Relaxed structures: P-3m1 SrMg2Bi2(0001) on P-4m2 InGaAs2(100) [zincblende (110)]

5 cells of SrMg2Bi2(0001) on 4 of InGaAs2(100), with [1-100] along [010]; the film is strained by −0.6% and −1.1% in the plane and +0.6% along its normal. The learned potential PET-MAD placed the film on the substrate, for up to three pairs of terminations. DFT then relaxed up to 6 Å on each side of the interface, with the rest of the substrate held and the rest of the film rigid, and the same atoms of each slab alone.

The interface (48 As, 30 Bi, 24 Ga, 24 In, 30 Mg and 15 Sr atoms), relaxed in r2SCAN+rVV10:
171
Lattice="-8.2574 0 0 -4.1287 -11.8581 0 0 0 60.48" pbc="T T F"
As -8.261 -10.386 6.726
As -4.132 -10.386 6.726
As -8.261 -4.457 6.726
As -4.132 -4.457 6.726
Ga -10.325 -9.287 7.495
Ga -6.197 -9.287 7.495
Ga -6.197 -3.358 7.495
Ga -2.068 -3.358 7.495
In -8.256 -11.829 8.961
In -4.128 -11.829 8.961
In -8.256 -5.9 8.961
In -4.128 -5.9 8.961
As -10.323 -7.513 9.156
As -6.194 -7.513 9.156
As -6.194 -1.583 9.156
As -2.065 -1.583 9.156
As -8.255 -10.293 11.132
As -4.127 -10.293 11.132
As -8.255 -4.364 11.132
As -4.127 -4.364 11.132
Ga -10.32 -8.914 11.197
Ga -6.191 -8.914 11.197
Ga -6.191 -2.985 11.197
Ga -2.063 -2.985 11.197
As -10.322 -7.531 13.233
As -6.193 -7.531 13.233
In -8.257 -5.929 13.233
In -4.129 -5.929 13.233
As -6.193 -1.602 13.233
As -2.064 -1.602 13.233
In -4.129 0 13.233
In 0 0 13.233
As -8.257 -10.256 15.297
As -4.129 -10.256 15.297
Ga -10.322 -8.893 15.297
Ga -6.193 -8.893 15.297
As -8.257 -4.327 15.297
As -4.129 -4.327 15.297
Ga -6.193 -2.965 15.297
Ga -2.064 -2.965 15.297
As -10.322 -7.531 17.361
As -6.193 -7.531 17.361
In -8.257 -5.929 17.361
In -4.129 -5.929 17.361
As -6.193 -1.602 17.361
As -2.064 -1.602 17.361
In -4.129 0 17.361
In 0 0 17.361
As -8.257 -10.256 19.426
As -4.129 -10.256 19.426
Ga -10.322 -8.893 19.426
Ga -6.193 -8.893 19.426
As -8.257 -4.327 19.426
As -4.129 -4.327 19.426
Ga -6.193 -2.965 19.426
Ga -2.064 -2.965 19.426
As -10.322 -7.531 21.49
As -6.193 -7.531 21.49
In -8.257 -5.929 21.49
In -4.129 -5.929 21.49
As -6.193 -1.602 21.49
As -2.064 -1.602 21.49
In -4.129 0 21.49
In 0 0 21.49
As -8.257 -10.256 23.555
As -4.129 -10.256 23.555
Ga -10.322 -8.893 23.555
Ga -6.193 -8.893 23.555
As -8.257 -4.327 23.555
As -4.129 -4.327 23.555
Ga -6.193 -2.965 23.555
Ga -2.064 -2.965 23.555
As -10.316 -7.53 25.591
As -6.208 -7.502 25.578
In -4.128 -5.943 25.598
As -6.2 -1.555 25.571
As -2.055 -1.588 25.578
In -8.241 -11.837 25.657
In -4.142 -11.812 25.683
In -8.268 -5.891 25.674
Ga -10.327 -8.93 27.614
Ga -6.181 -8.811 27.645
As -4.153 -4.29 27.643
Ga -6.197 -2.901 27.613
Ga -2.078 -2.931 27.625
As -8.22 -10.213 27.727
As -4.163 -10.248 27.81
As -8.243 -4.286 27.765
In -4.131 -6.172 29.396
As -10.27 -7.567 29.614
As -2.175 -1.692 29.677
As -6.169 -1.626 29.661
In -8.281 -11.798 29.813
As -6.215 -7.665 29.845
In -8.248 -5.949 29.816
In -8.317 -0.213 29.781
Mg -5.784 -9.681 31.794
Mg -1.729 -2.934 31.952
Mg -10.055 -8.073 32.119
Mg -5.892 -1.174 32.196
Mg -5.709 -5.707 32.292
Bi -8.469 -10.471 32.605
Bi -8.563 -5.463 32.761
Bi -0.346 -0.479 32.878
Bi -4.346 -3.346 33.093
Bi -4.333 -7.916 33.4
Sr -7.153 -7.967 35.046
Sr -7.124 -3.196 35.016
Sr -3.016 -0.831 34.984
Sr -11.207 -10.336 35.074
Sr -2.948 -5.54 35.11
Bi -5.734 -10.316 37.065
Bi -9.862 -7.944 37.065
Bi -5.734 -5.573 37.065
Bi -1.605 -3.201 37.065
Bi -5.734 -0.829 37.065
Mg -8.483 -10.315 38.037
Mg -4.354 -7.944 38.037
Mg -8.483 -5.572 38.037
Mg -4.354 -3.2 38.037
Mg -8.483 -0.829 38.037
Mg -5.734 -10.316 40.021
Mg -9.862 -7.945 40.021
Mg -5.734 -5.573 40.021
Mg -1.605 -3.201 40.021
Mg -5.734 -0.83 40.021
Bi -8.483 -10.316 40.994
Bi -4.355 -7.944 40.994
Bi -8.483 -5.573 40.994
Bi -4.355 -3.201 40.994
Bi -8.483 -0.83 40.994
Sr -11.237 -10.316 43.024
Sr -7.108 -7.945 43.024
Sr -2.98 -5.573 43.024
Sr -7.108 -3.202 43.024
Sr -2.98 -0.83 43.024
Bi -5.734 -10.316 45.052
Bi -9.862 -7.944 45.052
Bi -5.734 -5.573 45.052
Bi -1.605 -3.201 45.052
Bi -5.734 -0.829 45.052
Mg -8.483 -10.315 46.023
Mg -4.354 -7.944 46.023
Mg -8.483 -5.572 46.023
Mg -4.354 -3.2 46.023
Mg -8.483 -0.829 46.023
Mg -5.734 -10.316 48.007
Mg -9.862 -7.945 48.007
Mg -5.734 -5.573 48.007
Mg -1.605 -3.201 48.007
Mg -5.734 -0.83 48.007
Bi -8.483 -10.316 48.981
Bi -4.355 -7.944 48.981
Bi -8.483 -5.573 48.981
Bi -4.355 -3.201 48.981
Bi -8.483 -0.83 48.981
Sr -11.23 -10.318 51.026
Sr -7.101 -7.946 51.026
Sr -2.972 -5.575 51.026
Sr -7.101 -3.203 51.026
Sr -2.973 -0.831 51.026
Bi -5.73 -10.32 53.168
Bi -9.858 -7.948 53.168
Bi -5.73 -5.577 53.168
Bi -1.601 -3.205 53.168
Bi -5.73 -0.834 53.168
Mg -8.48 -10.317 53.765
Mg -4.351 -7.945 53.765
Mg -8.48 -5.574 53.765
Mg -4.351 -3.202 53.765
Mg -8.48 -0.83 53.765

The strained slab of P-3m1 SrMg2Bi2(0001) alone (30 Bi, 30 Mg and 15 Sr atoms), relaxed in r2SCAN+rVV10:
75
Lattice="-8.2574 0 0 -4.1287 -11.8581 0 0 0 34.56" pbc="T T F"
Mg -5.747 -10.312 6.523
Mg -9.876 -7.94 6.523
Mg -5.747 -5.569 6.523
Mg -1.618 -3.197 6.523
Mg -5.747 -0.826 6.523
Bi -8.497 -10.312 7.147
Bi -4.368 -7.94 7.147
Bi -8.497 -5.568 7.147
Bi -4.368 -3.197 7.147
Bi -8.497 -0.825 7.147
Sr -11.248 -10.313 9.298
Sr -7.119 -7.941 9.298
Sr -2.991 -5.57 9.298
Sr -7.119 -3.198 9.298
Sr -2.991 -0.827 9.298
Bi -5.741 -10.313 11.323
Bi -9.87 -7.941 11.323
Bi -5.741 -5.57 11.323
Bi -1.612 -3.198 11.323
Bi -5.741 -0.826 11.323
Mg -8.49 -10.312 12.295
Mg -4.362 -7.941 12.295
Mg -8.49 -5.569 12.295
Mg -4.362 -3.197 12.295
Mg -8.49 -0.826 12.295
Mg -5.741 -10.313 14.279
Mg -9.87 -7.942 14.279
Mg -5.741 -5.57 14.279
Mg -1.612 -3.199 14.279
Mg -5.741 -0.827 14.279
Bi -8.491 -10.313 15.252
Bi -4.362 -7.941 15.252
Bi -8.491 -5.57 15.252
Bi -4.362 -3.198 15.252
Bi -8.491 -0.827 15.252
Sr -11.244 -10.313 17.282
Sr -7.116 -7.942 17.282
Sr -2.987 -5.57 17.282
Sr -7.116 -3.199 17.282
Sr -2.987 -0.827 17.282
Bi -5.741 -10.313 19.309
Bi -9.87 -7.941 19.309
Bi -5.741 -5.57 19.309
Bi -1.612 -3.198 19.309
Bi -5.741 -0.826 19.309
Mg -8.49 -10.312 20.281
Mg -4.362 -7.941 20.281
Mg -8.49 -5.569 20.281
Mg -4.362 -3.197 20.281
Mg -8.49 -0.826 20.281
Mg -5.741 -10.313 22.265
Mg -9.87 -7.942 22.265
Mg -5.741 -5.57 22.265
Mg -1.612 -3.199 22.265
Mg -5.741 -0.827 22.265
Bi -8.491 -10.313 23.238
Bi -4.362 -7.941 23.238
Bi -8.491 -5.57 23.238
Bi -4.362 -3.198 23.238
Bi -8.491 -0.827 23.238
Sr -11.237 -10.315 25.284
Sr -7.108 -7.943 25.284
Sr -2.98 -5.572 25.284
Sr -7.109 -3.2 25.284
Sr -2.98 -0.828 25.284
Bi -5.737 -10.317 27.425
Bi -9.866 -7.945 27.425
Bi -5.737 -5.574 27.425
Bi -1.608 -3.202 27.425
Bi -5.737 -0.831 27.425
Mg -8.487 -10.314 28.023
Mg -4.359 -7.942 28.023
Mg -8.487 -5.571 28.023
Mg -4.359 -3.199 28.023
Mg -8.487 -0.827 28.023

The interface (48 As, 30 Bi, 24 Ga, 24 In, 30 Mg and 15 Sr atoms), relaxed in r2SCAN+rVV10:
171
Lattice="-8.2574 0 0 -4.1287 -11.8581 0 0 0 60.48" pbc="T T F"
As -10.328 -7.756 6.806
As -6.199 -7.756 6.806
As -6.199 -1.827 6.806
As -2.07 -1.827 6.806
In -8.263 -6.349 7.444
In -4.135 -6.349 7.444
In -8.263 -0.42 7.444
In -4.135 -0.42 7.444
Ga -10.32 -8.88 9.006
Ga -6.192 -8.88 9.006
Ga -6.192 -2.951 9.006
Ga -2.063 -2.951 9.006
As -8.257 -10.253 9.052
As -4.128 -10.253 9.052
As -8.257 -4.324 9.052
As -4.128 -4.324 9.052
As -10.321 -7.551 11.121
As -6.192 -7.551 11.121
In -8.256 -5.935 11.144
In -4.128 -5.935 11.144
As -6.192 -1.622 11.121
As -2.064 -1.622 11.121
In -8.256 -0.006 11.144
In -4.128 -0.006 11.144
As -8.257 -10.256 13.194
As -4.129 -10.256 13.194
Ga -10.322 -8.893 13.194
Ga -6.193 -8.893 13.194
As -8.257 -4.327 13.194
As -4.129 -4.327 13.194
Ga -6.193 -2.965 13.194
Ga -2.064 -2.965 13.194
As -10.322 -7.531 15.258
As -6.193 -7.531 15.258
In -8.257 -5.929 15.258
In -4.129 -5.929 15.258
As -6.193 -1.602 15.258
As -2.064 -1.602 15.258
In -4.129 0 15.258
In 0 0 15.258
As -8.257 -10.256 17.322
As -4.129 -10.256 17.322
Ga -10.322 -8.893 17.322
Ga -6.193 -8.893 17.322
As -8.257 -4.327 17.322
As -4.129 -4.327 17.322
Ga -6.193 -2.965 17.322
Ga -2.064 -2.965 17.322
As -10.322 -7.531 19.387
As -6.193 -7.531 19.387
In -8.257 -5.929 19.387
In -4.129 -5.929 19.387
As -6.193 -1.602 19.387
As -2.064 -1.602 19.387
In -4.129 0 19.387
In 0 0 19.387
As -8.257 -10.256 21.451
As -4.129 -10.256 21.451
Ga -10.322 -8.893 21.451
Ga -6.193 -8.893 21.451
As -8.257 -4.327 21.451
As -4.129 -4.327 21.451
Ga -6.193 -2.965 21.451
Ga -2.064 -2.965 21.451
As -10.322 -7.531 23.515
As -6.193 -7.531 23.515
In -8.257 -5.929 23.515
In -4.129 -5.929 23.515
As -6.193 -1.602 23.515
As -2.064 -1.602 23.515
In -4.129 0 23.515
In 0 0 23.515
Ga -2.063 -3.011 25.508
As -4.124 -10.266 25.579
As -8.26 -10.236 25.581
Ga -10.336 -8.877 25.613
Ga -6.178 -8.888 25.591
As -8.256 -4.356 25.594
As -4.144 -4.324 25.577
Ga -6.208 -2.95 25.606
As -2.08 -1.575 27.5
In -8.266 -11.838 27.641
As -6.157 -7.496 27.65
In -8.286 -6.008 27.639
In -4.132 -11.848 27.664
As -10.362 -7.572 27.738
In -4.096 -5.889 27.661
As -6.184 -1.592 27.69
Ga -2.071 -3.288 29.172
Ga -10.386 -9.166 29.732
Ga -6.256 -8.878 29.694
As -8.269 -4.393 29.685
Ga -6.198 -3.049 29.715
As -8.254 -10.359 29.762
As -4.254 -10.383 29.783
As -4.084 -4.452 29.919
Mg -3.563 -6.62 31.759
Mg -11.993 -11.71 31.973
Mg -7.931 -4.981 32.138
Mg -7.817 -9.876 32.243
Mg -3.495 -2.626 32.172
Bi -6.288 -7.38 32.331
Bi -6.382 -2.378 32.519
Bi -10.567 -9.226 32.773
Bi -2.212 -0.248 33.093
Bi -2.193 -4.828 33.413
Sr -4.992 -9.562 34.897
Sr -4.995 -0.12 34.933
Sr -9.056 -7.256 35.011
Sr -5.023 -4.857 34.973
Sr -9.033 -2.438 35.032
Bi -7.715 -9.591 36.987
Bi -3.587 -7.22 36.987
Bi -7.715 -4.848 36.987
Bi -3.587 -2.477 36.987
Bi -7.715 -0.105 36.987
Mg -10.465 -9.591 37.959
Mg -6.336 -7.219 37.959
Mg -2.207 -4.848 37.959
Mg -6.336 -2.476 37.959
Mg -2.207 -0.104 37.959
Mg -7.715 -9.592 39.943
Mg -3.587 -7.22 39.943
Mg -7.715 -4.849 39.943
Mg -3.587 -2.477 39.943
Mg -7.715 -0.105 39.943
Bi -10.465 -9.591 40.917
Bi -6.336 -7.22 40.917
Bi -2.208 -4.848 40.917
Bi -6.336 -2.477 40.917
Bi -2.208 -0.105 40.917
Sr -4.961 -9.592 42.946
Sr -9.09 -7.22 42.946
Sr -4.961 -4.849 42.946
Sr -9.09 -2.477 42.946
Sr -4.961 -0.105 42.946
Bi -7.715 -9.591 44.974
Bi -3.587 -7.22 44.974
Bi -7.715 -4.848 44.974
Bi -3.587 -2.477 44.974
Bi -7.715 -0.105 44.974
Mg -10.465 -9.591 45.945
Mg -6.336 -7.219 45.945
Mg -2.207 -4.848 45.945
Mg -6.336 -2.476 45.945
Mg -2.207 -0.104 45.945
Mg -7.715 -9.592 47.929
Mg -3.587 -7.22 47.929
Mg -7.715 -4.849 47.929
Mg -3.587 -2.477 47.929
Mg -7.715 -0.105 47.929
Bi -10.465 -9.591 48.903
Bi -6.336 -7.22 48.903
Bi -2.208 -4.848 48.903
Bi -6.336 -2.477 48.903
Bi -2.208 -0.105 48.903
Sr -4.954 -9.593 50.948
Sr -9.083 -7.222 50.948
Sr -4.954 -4.85 50.948
Sr -9.083 -2.479 50.948
Sr -4.954 -0.107 50.948
Bi -7.711 -9.595 53.09
Bi -3.583 -7.224 53.09
Bi -7.711 -4.852 53.09
Bi -3.583 -2.481 53.09
Bi -7.711 -0.109 53.09
Mg -10.462 -9.592 53.687
Mg -6.333 -7.221 53.687
Mg -2.204 -4.849 53.687
Mg -6.333 -2.477 53.687
Mg -2.204 -0.106 53.687
